Relaxed surfaces of Ir4As2Ge3Se3 (P1)

Miller indices refer to the conventional cell with roughly a = 6.1 Å, b = 6.1 Å, c = 6.2 Å, alpha = 90.0°, beta = 113.4°, gamma = 90.0°. A slab's termination, or an adsorbate's site, needn't be the most stable one. Unless it was free, the lattice is the bulk crystal's, which may come from another functional.

A (100) slab (4 As, 6 Ge, 8 Ir and 6 Se atoms), relaxed in r2SCAN+rVV10 with the first 12 atoms held:
24
Lattice="6.1204 0 0 0.0276 6.228 0 0 0 23.7796" pbc="T T F"
Ge 2.202 2.33 9.955
As 0.806 5.384 9.998
Ir 0.024 1.424 10.366
Ir 3.065 4.54 10.369
Se 3.788 0.669 10.983
As 5.356 3.756 11.012
Se 0.723 1.384 12.768
Se 2.338 4.484 12.794
Ir 3.063 0.626 13.399
Ir 6.114 3.722 13.426
Ge 3.927 2.834 13.818
Ge 5.268 5.958 13.814
Se 2.378 0.711 7.104
Se 0.732 3.821 7.078
Ir 3.024 2.986 7.847
Ir 0.104 6.08 7.888
Ge 5.275 2.173 8.175
Ge 3.959 5.256 8.156
Ge 2.216 6.123 15.647
As 0.815 3.004 15.719
Ir 3.115 2.176 15.927
Ir 6.096 5.282 15.92
As 5.346 1.271 16.437
Se 3.788 4.439 16.672

A (001) slab (4 As, 6 Ge, 8 Ir and 6 Se atoms), relaxed in r2SCAN+rVV10 with the first 12 atoms held:
24
Lattice="6.1136 0 0 -0.0206 6.1203 0 0 0 24.2533" pbc="T T F"
As 5.397 5.374 10.003
Ge 2.23 3.955 10.274
Ir 4.503 3.08 10.466
Ir 1.53 0.02 10.933
As 3.834 0.819 11.092
Se 0.639 2.361 11.38
Se 4.125 3.83 12.873
Ge 0.978 5.292 13.138
Ir 3.271 0.063 13.32
Ir 0.247 3.112 13.795
Ge 2.526 2.238 13.987
Se 5.488 0.769 14.239
Se 0.482 3.792 7.12
Ge 3.529 5.237 7.618
Ir 5.691 6.094 7.751
Ir 2.615 3.139 8.101
Ge 4.922 2.216 8.187
Se 1.846 0.77 8.414
As 2.891 5.393 15.826
Ir 2.086 3.038 16.141
Ge 5.904 3.979 16.055
Ir 5.159 0.104 16.475
As 1.295 0.852 16.772
Se 4.247 2.399 17.086
